Relaxed structures from a DFT study of an O vacancy holding one H in amorphous In-Ga-Zn oxide (In:Ga:Zn = 2:1:3)

They can include metastable forms and reference structures, such as a clean host or a free molecule. Learned potentials proposed many of the starting structures, and made any amorphous part.

A periodic cell (Ga12HIn24O89Zn36, charge +1), relaxed in r2SCAN:
162
Lattice="12.7144 0 0 0 12.7144 0 0 0 12.7144" pbc="T T T"
O 1.779 3.305 0.142
Zn 10.086 11.171 0.054
O 12.094 11.245 0.332
O 9.098 0.084 0.57
Zn 7.825 9.188 0.59
O 11.84 1.52 0.661
Zn 11.936 9.302 0.66
O 5.917 0.256 0.944
Zn 5.316 11.175 0.933
Zn 9.911 1.884 0.994
In 3.525 4.11 1.09
Zn 4.791 7.559 1.083
Ga 0.095 0.001 1.242
O 2.231 6.022 1.166
Zn 9.997 7.339 1.156
O 9.796 9.448 1.211
O 1.875 0.516 1.276
O 6.686 7.796 1.346
Zn 0.237 2.979 1.372
O 11.679 4.529 1.414
In 7.087 5.734 1.514
Ga 0.246 5.955 1.512
O 11.965 7.588 1.573
O 4.97 5.54 1.742
H 2.572 6.64 1.834
O 7.243 10.62 1.785
In 7.583 0.029 2.157
O 9.018 5.96 2.167
In 2.388 9.567 2.541
O 4.402 10.536 2.531
O 9.716 2.345 2.899
Zn 2.461 1.397 2.98
O 6.911 1.854 2.984
O 3.608 3.268 2.969
O 4.392 7.92 3.014
O 12.21 12.481 2.961
O 0.963 2.718 3.131
In 10.41 4.444 3.103
In 6.114 9.246 3.126
O 0.574 5.659 3.345
In 9.243 10.135 3.368
Zn 10.64 0.755 3.538
Ga 4.849 6.203 3.541
Zn 12.044 7.923 3.609
O 9.066 12.218 3.596
O 8 8.539 3.682
Zn 5.143 2.25 3.849
O 1.176 8.423 3.822
O 3.927 0.797 4.035
In 2.104 4.414 3.964
O 6.568 5.902 4.048
Ga 8.028 2.671 4.149
O 10.757 6.413 4.161
In 8.594 6.667 4.347
O 2.163 10.894 4.287
O 10.904 9.342 4.352
In 4.203 11.54 4.434
O 8.706 4.398 4.47
O 6.231 10.813 4.515
O 3.642 5.608 4.738
Zn 12.704 2.491 4.815
In 0.378 11.966 4.773
O 11.277 3.687 4.938
O 1.22 1.12 5.342
O 6.219 3.01 5.329
O 11.207 0.338 5.423
In 12.173 5.615 5.526
O 8.672 1.888 5.712
O 1.111 4.238 5.826
In 1.532 9.022 5.788
Zn 6.387 4.864 5.892
O 8.724 10.496 5.851
In 9.137 12.536 5.953
Zn 3.858 6.863 6.193
O 0.11 10.562 6.248
Ga 6.823 10.714 6.244
O 8.847 7.423 6.315
O 3.529 8.718 6.33
In 10.166 9.032 6.284
In 9.584 3.836 6.402
O 0.263 7.32 6.408
O 4.54 11.221 6.49
Zn 6.68 1.716 6.699
O 7.152 12.453 6.91
Ga 1.856 1.565 6.984
O 5.552 6.283 7.017
Zn 11.528 1.073 7.162
O 7.903 4.864 7.223
O 3.054 2.919 7.33
O 11.036 5.141 7.328
Ga 2.067 4.435 7.389
O 6.396 9.296 7.381
O 2.82 6.076 7.708
In 7.28 7.332 7.736
Ga 4.545 9.528 7.713
Ga 4.065 12.346 7.842
O 10.457 2.655 7.947
O 2.301 0.062 7.951
O 0.305 1.87 8.027
O 9.972 12.712 7.956
O 10.913 9.601 8.146
Ga 12.639 10.343 8.052
O 5.091 1.129 8.155
O 1.271 9.116 8.221
In 0.731 6.969 8.422
O 7.657 2.032 8.557
Zn 11.961 3.671 8.64
Zn 10.026 5.942 8.739
Zn 7.28 3.989 8.836
O 0.871 4.752 8.799
Zn 6.672 0.248 8.88
Ga 9.37 1.54 8.882
In 4.482 6.097 9.035
O 4.442 10.977 9.008
Zn 4.071 2.559 9.063
O 8.921 7.543 9.189
O 4.19 8.343 9.206
Zn 1.102 0.651 9.432
O 5.376 4.059 9.361
O 12.475 11.607 9.362
O 11.618 6.915 9.581
Zn 10.512 11.782 9.582
O 6.301 6.884 9.718
Zn 2.456 9.085 9.782
O 8.765 4.762 10.024
In 10.485 8.693 10.036
O 2.42 2.345 10.146
O 1.654 7.358 10.317
O 7.303 12.094 10.38
O 10.066 0.936 10.512
O 12.045 3.47 10.716
Zn 7.711 10.356 10.667
In 1.44 4.117 10.808
Zn 4.071 11.413 10.821
O 3.418 5.136 10.899
In 7.993 6.619 10.937
Zn 5.372 8.526 10.879
O 9.711 10.546 10.867
O 2.248 10.462 11.135
Zn 0.389 11.057 11.233
O 0.649 0.467 11.299
Zn 5.251 4.343 11.303
Zn 12.666 7.334 11.258
O 4.192 0.499 11.42
Zn 11.732 1.63 11.363
O 12.075 9.134 11.422
Zn 8.354 0.549 11.525
O 7.085 1.998 11.489
O 7.384 8.714 11.462
Zn 8.047 3.638 11.56
Zn 2.586 6.607 11.822
In 10.939 4.809 12.005
O 9.868 6.684 12.031
In 2.427 1.36 12.088
O 4.925 10.209 12.066
O 6.877 5.18 12.197
O 0.244 5.717 12.224
O 3.966 7.836 12.176
Ga 5.569 1.383 12.292
O 4.665 2.974 12.559
O 9.574 3.399 12.632
Zn 3.025 9.574 12.696

A periodic cell (Ga12HIn24O89Zn36, charge +1), relaxed in HSE06:
162
Lattice="12.7144 0 0 0 12.7144 0 0 0 12.7144" pbc="T T T"
Zn 10.092 11.174 0.037
O 1.801 3.306 0.13
O 12.096 11.247 0.331
O 9.098 0.084 0.559
Zn 7.809 9.191 0.58
O 11.853 1.522 0.66
Zn 11.923 9.296 0.651
O 5.946 0.256 0.93
Zn 5.307 11.188 0.942
Zn 9.925 1.881 1.005
In 3.54 4.106 1.099
Zn 4.792 7.562 1.117
Ga 0.089 0 1.249
O 2.243 5.997 1.174
Zn 10 7.317 1.16
O 9.791 9.449 1.2
O 1.862 0.528 1.265
O 6.695 7.79 1.337
Zn 0.255 2.981 1.367
O 11.679 4.526 1.445
In 7.099 5.749 1.47
Ga 0.24 5.962 1.525
O 11.954 7.592 1.591
O 5.005 5.53 1.758
H 2.577 6.627 1.827
O 7.241 10.618 1.788
In 7.595 0.02 2.146
O 9.002 5.944 2.177
In 2.36 9.606 2.549
O 4.404 10.523 2.533
O 9.733 2.334 2.903
Zn 2.475 1.409 2.965
O 6.933 1.827 2.99
O 3.618 3.296 2.975
O 4.446 7.916 3.043
O 12.218 12.485 2.968
O 0.998 2.75 3.123
In 10.406 4.436 3.119
In 6.124 9.256 3.134
O 0.588 5.685 3.348
In 9.248 10.119 3.329
Zn 10.627 0.725 3.56
Ga 4.885 6.198 3.55
Zn 12.035 7.931 3.627
O 9.062 12.182 3.579
O 8.009 8.54 3.673
Zn 5.157 2.247 3.843
O 1.158 8.475 3.843
O 3.939 0.796 4.011
In 2.119 4.45 3.958
O 6.582 5.91 4.106
Ga 8.036 2.655 4.152
O 10.749 6.404 4.181
O 2.17 10.943 4.243
In 8.588 6.665 4.344
O 10.866 9.336 4.374
In 4.201 11.548 4.419
O 8.716 4.379 4.465
O 6.209 10.806 4.52
O 3.649 5.633 4.729
Zn 0.03 2.532 4.798
In 0.39 11.97 4.771
O 11.287 3.69 4.939
O 1.2 1.122 5.347
O 6.235 2.999 5.324
O 11.193 0.288 5.433
In 12.168 5.61 5.536
O 8.693 1.869 5.703
O 1.123 4.247 5.81
In 1.529 8.989 5.809
Zn 6.418 4.864 5.894
O 8.674 10.51 5.885
In 9.126 12.522 5.964
Zn 3.872 6.859 6.21
O 8.798 7.426 6.314
In 10.08 9.041 6.274
O 0.189 10.575 6.25
Ga 6.771 10.738 6.254
In 9.592 3.824 6.394
O 0.326 7.264 6.416
O 3.51 8.716 6.364
O 4.551 11.23 6.481
Zn 6.69 1.716 6.696
O 7.141 12.468 6.91
Ga 1.845 1.569 6.979
O 5.568 6.287 7.037
Zn 11.515 1.071 7.147
O 7.922 4.829 7.209
O 3.039 2.919 7.323
O 11.029 5.135 7.322
Ga 2.069 4.442 7.379
O 6.375 9.317 7.404
O 2.843 6.059 7.724
In 7.255 7.369 7.748
Ga 4.527 9.521 7.737
Ga 4.055 12.342 7.833
O 2.3 0.072 7.935
O 10.46 2.655 7.94
O 9.957 0.004 7.955
O 0.295 1.863 8.017
Ga 12.633 10.332 8.032
O 10.911 9.589 8.093
O 5.078 1.115 8.167
O 1.239 9.089 8.241
In 0.733 6.954 8.435
O 7.659 2.035 8.554
Zn 11.968 3.664 8.64
Zn 10.007 5.942 8.728
Zn 7.278 3.997 8.827
O 0.881 4.748 8.794
Zn 6.675 0.263 8.882
Ga 9.369 1.548 8.871
Zn 4.069 2.563 9.044
In 4.498 6.096 9.036
O 4.378 10.97 9.004
O 8.92 7.567 9.185
O 4.186 8.334 9.229
Zn 1.096 0.641 9.413
O 5.372 4.066 9.358
O 12.466 11.583 9.351
O 11.608 6.926 9.56
Zn 10.517 11.81 9.583
O 6.31 6.885 9.714
Zn 2.439 9.069 9.791
O 8.748 4.777 10.009
In 10.503 8.712 9.986
O 2.426 2.342 10.148
O 1.634 7.342 10.333
O 7.303 12.091 10.373
O 10.061 0.948 10.5
Zn 7.736 10.352 10.633
O 12.067 3.49 10.724
In 1.463 4.104 10.795
O 9.721 10.543 10.84
Zn 4.055 11.417 10.829
O 3.416 5.136 10.893
In 8.002 6.627 10.923
Zn 5.36 8.527 10.908
O 2.234 10.452 11.14
Zn 12.637 7.318 11.248
Zn 0.384 11.056 11.229
O 0.639 0.473 11.275
Zn 5.254 4.341 11.298
Zn 11.726 1.649 11.365
O 7.377 8.72 11.45
O 12.045 9.12 11.419
O 4.174 0.5 11.462
Zn 8.34 0.559 11.517
O 7.075 2.012 11.489
Zn 8.066 3.645 11.561
Zn 2.596 6.604 11.824
In 10.96 4.799 12.038
In 2.403 1.354 12.079
O 9.851 6.635 12.05
O 4.904 10.218 12.077
O 6.894 5.187 12.181
O 3.962 7.835 12.211
Ga 5.565 1.394 12.301
O 0.225 5.729 12.258
O 4.693 2.996 12.58
O 9.61 3.367 12.594
Zn 3.016 9.577 12.704

A periodic cell (Ga12HIn24O89Zn36, charge +1), relaxed in r2SCAN:
162
Lattice="12.7144 0 0 0 12.7144 0 0 0 12.7144" pbc="T T T"
Zn 10.054 11.117 0.041
O 1.75 3.176 0.1
O 12.081 11.201 0.296
O 9.112 0.06 0.56
O 11.875 1.485 0.64
Zn 7.845 9.113 0.608
Zn 11.939 9.253 0.633
Zn 5.39 11.114 0.88
O 5.916 0.223 0.968
Zn 9.923 1.856 0.986
In 3.455 4.12 1.12
O 2.262 5.887 1.156
Zn 10.046 7.285 1.157
Zn 4.638 7.434 1.154
O 9.823 9.411 1.206
Ga 0.002 12.654 1.228
O 1.893 0.348 1.267
Zn 0.222 2.991 1.341
O 6.595 7.786 1.322
O 11.716 4.548 1.399
H 2.436 12.273 1.427
In 7.086 5.748 1.458
Ga 0.385 5.939 1.485
O 12.018 7.55 1.545
O 7.264 10.599 1.745
O 5.024 5.48 1.818
O 9.004 5.94 2.149
In 7.597 0 2.157
O 4.402 10.526 2.469
In 2.453 9.384 2.564
O 9.755 2.34 2.879
O 6.942 1.849 2.955
O 3.594 3.31 3.041
O 12.213 12.471 2.959
O 0.954 2.754 3.102
In 10.438 4.456 3.087
O 4.39 7.924 3.076
In 6.129 9.213 3.081
Zn 2.44 1.551 3.359
O 0.478 5.685 3.38
In 9.28 10.108 3.377
Zn 10.649 0.762 3.561
Ga 4.86 6.195 3.583
Zn 12.065 7.867 3.59
O 8.031 8.512 3.609
O 9.09 12.196 3.584
Zn 5.181 2.273 3.817
In 2.096 4.568 3.927
O 1.186 8.386 3.877
O 4.009 0.769 3.997
Ga 8.048 2.663 4.131
O 6.55 5.956 4.196
O 10.724 6.411 4.17
O 2.175 10.889 4.221
O 8.715 4.383 4.444
In 8.576 6.652 4.351
O 10.947 9.322 4.36
In 4.216 11.496 4.389
O 6.245 10.779 4.473
Zn 0.019 2.547 4.82
O 3.654 5.626 4.796
In 0.401 11.932 4.758
O 11.268 3.679 4.94
O 1.282 1.136 5.257
O 6.245 2.995 5.32
O 11.239 0.293 5.413
In 12.146 5.618 5.54
O 8.696 1.856 5.684
O 1.109 4.242 5.792
In 1.531 8.985 5.828
O 8.724 10.465 5.82
Zn 6.379 4.851 5.924
In 9.145 12.501 5.941
Zn 3.892 6.881 6.239
Ga 6.807 10.697 6.216
O 8.831 7.417 6.318
In 10.169 9.001 6.28
O 0.171 10.569 6.272
In 9.576 3.811 6.39
O 0.236 7.311 6.44
O 3.532 8.73 6.353
O 4.58 11.217 6.45
Zn 6.694 1.691 6.68
Ga 1.877 1.564 6.943
O 7.165 12.43 6.892
Zn 11.522 1.049 7.142
O 5.547 6.257 7.086
O 7.909 4.83 7.227
O 3.073 2.922 7.261
O 11.022 5.112 7.325
Ga 2.077 4.436 7.351
O 6.398 9.289 7.374
O 2.815 6.073 7.717
In 7.269 7.328 7.748
Ga 4.555 9.52 7.736
Ga 4.081 12.343 7.791
O 2.313 0.052 7.893
O 10.463 2.621 7.928
O 9.977 12.683 7.942
O 0.319 1.843 7.965
O 5.108 1.122 8.12
O 10.909 9.597 8.141
Ga 12.643 10.315 8.062
O 1.266 9.085 8.263
In 0.748 6.938 8.444
O 7.665 2.002 8.556
Zn 11.958 3.65 8.617
Zn 10.021 5.915 8.734
Zn 7.284 3.963 8.839
O 0.871 4.721 8.759
Zn 6.674 0.219 8.865
Ga 9.378 1.512 8.873
Zn 4.096 2.579 8.992
O 4.454 10.996 8.98
In 4.461 6.091 9.085
O 8.921 7.516 9.18
O 4.2 8.344 9.218
Zn 1.084 0.606 9.374
O 5.393 4.039 9.372
O 12.48 11.598 9.357
O 11.617 6.894 9.569
Zn 10.504 11.747 9.567
O 6.295 6.883 9.749
Zn 2.463 9.021 9.826
O 8.774 4.734 10.021
In 10.483 8.663 10.027
O 2.435 2.36 10.053
O 1.694 7.289 10.349
O 7.315 12.072 10.368
O 10.072 0.903 10.502
O 12.049 3.427 10.675
Zn 7.702 10.331 10.678
In 1.434 4.125 10.781
Zn 4.08 11.373 10.799
O 3.422 5.119 10.882
In 8.002 6.589 10.931
Zn 5.395 8.463 10.919
O 9.713 10.515 10.855
Zn 12.684 7.309 11.241
O 2.264 10.433 11.153
Zn 0.405 11.019 11.21
O 0.69 0.449 11.271
Zn 11.75 1.604 11.33
Zn 5.221 4.298 11.319
O 12.092 9.109 11.395
O 4.211 0.446 11.461
Zn 8.352 0.533 11.518
O 7.076 1.981 11.526
O 7.43 8.682 11.471
Zn 8.061 3.612 11.559
In 2.469 1.393 11.955
In 10.958 4.785 11.987
Zn 2.556 6.52 11.953
O 9.871 6.654 12.026
O 4.951 10.168 12.023
O 0.236 5.656 12.142
O 6.872 5.138 12.174
O 3.971 7.78 12.177
Ga 5.566 1.377 12.343
O 4.601 2.942 12.591
O 9.611 3.353 12.598
Zn 3.059 9.509 12.697

A periodic cell (Ga12HIn24O89Zn36, charge +1), relaxed in HSE06:
162
Lattice="12.7144 0 0 0 12.7144 0 0 0 12.7144" pbc="T T T"
Zn 10.055 11.117 0.017
O 1.772 3.162 0.09
O 12.073 11.202 0.283
O 9.111 0.058 0.547
O 11.886 1.486 0.636
Zn 7.834 9.111 0.604
Zn 11.925 9.249 0.619
O 5.944 0.221 0.949
Zn 5.398 11.117 0.877
Zn 9.936 1.85 0.997
In 3.466 4.106 1.138
O 1.858 0.335 1.218
O 2.264 5.849 1.173
Zn 10.057 7.259 1.165
Zn 4.625 7.441 1.199
O 9.823 9.409 1.195
Ga 12.7 12.646 1.231
Zn 0.245 2.984 1.342
O 6.597 7.787 1.324
O 11.727 4.543 1.438
In 7.087 5.767 1.431
Ga 0.388 5.942 1.504
H 2.399 12.286 1.457
O 12.019 7.554 1.56
O 7.275 10.597 1.747
O 5.05 5.474 1.837
In 7.608 12.708 2.145
O 8.987 5.926 2.16
O 4.427 10.502 2.459
In 2.405 9.484 2.553
O 9.771 2.332 2.883
O 6.97 1.834 2.953
O 12.191 12.469 2.953
O 0.994 2.795 3.101
O 3.608 3.346 3.063
In 10.426 4.447 3.1
O 4.437 7.917 3.112
In 6.139 9.215 3.088
In 9.286 10.095 3.331
Zn 2.462 1.579 3.422
O 0.505 5.745 3.401
Zn 10.626 0.735 3.585
Ga 4.896 6.191 3.598
Zn 12.077 7.876 3.608
O 8.041 8.513 3.612
O 9.078 12.162 3.574
Zn 5.21 2.295 3.804
In 2.111 4.614 3.926
O 1.169 8.512 3.914
O 4.048 0.797 4.007
O 2.183 11.084 4.013
Ga 8.058 2.648 4.138
O 6.568 5.959 4.241
O 10.72 6.402 4.186
In 8.574 6.648 4.348
In 4.228 11.523 4.348
O 8.726 4.366 4.448
O 10.909 9.313 4.379
O 6.229 10.775 4.47
In 0.409 11.932 4.732
Zn 0.056 2.588 4.804
O 3.667 5.648 4.797
O 11.274 3.678 4.937
O 1.274 1.144 5.251
O 6.276 2.989 5.318
O 11.231 0.234 5.423
In 12.133 5.599 5.548
O 8.725 1.832 5.672
O 1.122 4.251 5.78
Zn 6.422 4.85 5.935
In 1.52 8.893 5.898
O 8.673 10.475 5.852
In 9.13 12.483 5.949
Ga 6.756 10.716 6.217
Zn 3.92 6.868 6.264
O 8.78 7.409 6.321
In 10.074 9.003 6.26
O 0.314 10.589 6.268
In 9.585 3.791 6.386
O 3.518 8.717 6.388
O 4.565 11.223 6.418
O 0.3 7.225 6.46
Zn 6.689 1.686 6.681
Ga 1.867 1.57 6.935
O 7.147 12.438 6.887
Zn 11.504 1.041 7.127
O 5.572 6.256 7.115
O 7.935 4.788 7.225
O 3.059 2.922 7.258
Ga 2.08 4.442 7.344
O 11.016 5.099 7.325
O 6.374 9.308 7.39
O 2.84 6.054 7.741
In 7.245 7.367 7.769
Ga 4.536 9.512 7.76
Ga 4.071 12.34 7.762
O 2.314 0.066 7.877
O 0.307 1.836 7.946
O 10.463 2.613 7.926
O 9.957 12.683 7.938
Ga 12.645 10.308 8.024
O 5.095 1.109 8.119
O 10.922 9.575 8.068
O 1.226 9.042 8.276
In 0.741 6.903 8.476
O 7.661 1.997 8.553
Zn 11.964 3.639 8.62
Zn 9.991 5.903 8.727
Zn 7.281 3.961 8.84
O 0.882 4.711 8.761
Zn 6.671 0.222 8.862
Ga 9.371 1.512 8.861
Zn 4.092 2.577 8.981
O 4.409 10.997 8.96
In 4.477 6.084 9.096
O 8.917 7.539 9.177
O 4.192 8.334 9.24
Zn 1.074 0.593 9.345
O 12.471 11.569 9.332
O 5.386 4.042 9.377
O 11.599 6.893 9.558
Zn 10.511 11.776 9.569
O 6.299 6.889 9.758
Zn 2.441 8.996 9.832
O 8.753 4.748 10.014
In 10.506 8.683 9.963
O 2.439 2.361 10.059
O 1.668 7.273 10.374
O 7.31 12.066 10.362
O 10.064 0.909 10.49
Zn 7.724 10.324 10.649
O 12.066 3.445 10.683
In 1.453 4.113 10.781
O 9.722 10.507 10.819
Zn 4.07 11.383 10.791
O 3.421 5.122 10.884
In 8.014 6.598 10.924
Zn 5.381 8.458 10.951
O 2.252 10.43 11.138
O 0.669 0.452 11.231
Zn 12.647 7.289 11.241
Zn 0.399 11.017 11.199
Zn 11.737 1.621 11.331
Zn 5.226 4.299 11.323
O 12.063 9.095 11.384
O 4.193 0.455 11.489
Zn 8.332 0.543 11.511
O 7.067 1.998 11.528
O 7.428 8.685 11.466
Zn 8.076 3.624 11.576
In 2.435 1.37 11.941
In 10.981 4.772 12.022
Zn 2.562 6.512 11.968
O 4.936 10.18 12.016
O 9.861 6.601 12.052
O 6.889 5.152 12.168
O 0.231 5.656 12.174
O 3.956 7.786 12.221
Ga 5.558 1.39 12.35
O 4.638 2.97 12.623
O 9.646 3.324 12.57
Zn 3.052 9.528 12.692
